Crystal record: SrRuNi3O8 (R-3m)

SrRuNi3O8 was modelled from BaFeNi3O8 (R-3m; itself a constructed crystal) by replacing Fe by Ru, then replacing Ba by Sr.

r2SCAN: meta-GGA DFT (VASP), gave the structure
PBEsol: plane-wave DFT (VASP), relaxed for itself
SevenNet-0: machine-learned potential, relaxed for itself
SOGGA11: plane-wave DFT (VASP), at the r2SCAN geometry

Computing times, on virtual CPUs of a shared Intel Xeon server
Method | k-points | One run
r2SCAN (VASP) | 7×7×7 | not given
r2SCAN (GPAW) | 7×7×7 | 26 min on 8 CPUs
PBEsol (VASP) | 7×7×7 | not given
SOGGA11 (VASP) | 7×7×7 | not given
HSE06 (VASP) | 4×4×4 | not given
SevenNet-0 | n/a | under 1 s on 1 CPU
PBEsol+DMFT (w2dynamics) | 8×8×8 | not given
One run is the wall time to compute the 13-atom cell from scratch, at fixed geometry with those k-points, plus any analysis of its bands, orbitals and charges, which differs between methods. DMFT's k-points and times are for primitive cells, which can have fewer atoms, and one run covers its bands and all the iterations of its loop.

r2SCAN tends to overstate a metal's moments. r2SCAN often misses the gap of magnetic compounds like this one. SOGGA11 is a GGA of the Minnesota family, which keeps the gradient expansion to second order and was otherwise fitted to molecules. The density of states is a broadened average over interpolated bands, and can be 20% or more from the value at the Fermi level itself. The spins were started parallel, and another order may lie lower.

Property | Method and value
Formation energy (eV/atom) | r2SCAN gives −1.414
Spin moment per atom (μB) | r2SCAN gives 0.45, PBEsol gives 0.13, SOGGA11 gives 0.30
Volume per atom (Å³) | r2SCAN gives 13.11, SevenNet-0 gives 13.45
Density of states within 0.4 eV of E_F (states/eV per atom) | r2SCAN gives 0.32, PBEsol gives 0.69, SOGGA11 gives 0.58

It has no band gap in r2SCAN, and the states at the Fermi level are mainly Ni d, O p and Ru d. Dynamical mean-field theory (PBEsol+DMFT in w2dynamics; U = 8.9 eV and J = 0.93 eV on Ni d; U = 4.8 eV and J = 0.62 eV on Ru d; a static U of 8 eV on O p) describes the paramagnet at 600 K. Such results depend on U and J, and some true Mott insulators stay metals. The paramagnet is a metal whose carriers scatter off the localised d electrons of Ru, so no mass enhancement is given. It has unscreened d moments of up to 2.1 μB.

At 0 K, SevenNet-0 finds it unstable, with imaginary vibration at the zone centre (down to 154i cm⁻¹).

data_SrRuNi3O8
_symmetry_space_group_name_H-M 'R-3m'
_symmetry_Int_Tables_number 166
_cell_length_a 5.779
_cell_length_b 5.779
_cell_length_c 17.672
_cell_angle_alpha 90
_cell_angle_beta 90
_cell_angle_gamma 120
loop_
_atom_site_label
_atom_site_fract_x
_atom_site_fract_y
_atom_site_fract_z
O1 0 0 0.2143
O2 0.1712 0.3425 0.1057
Ru1 0 0 0.5
Ni1 0 0.5 0.5
Sr1 0 0 0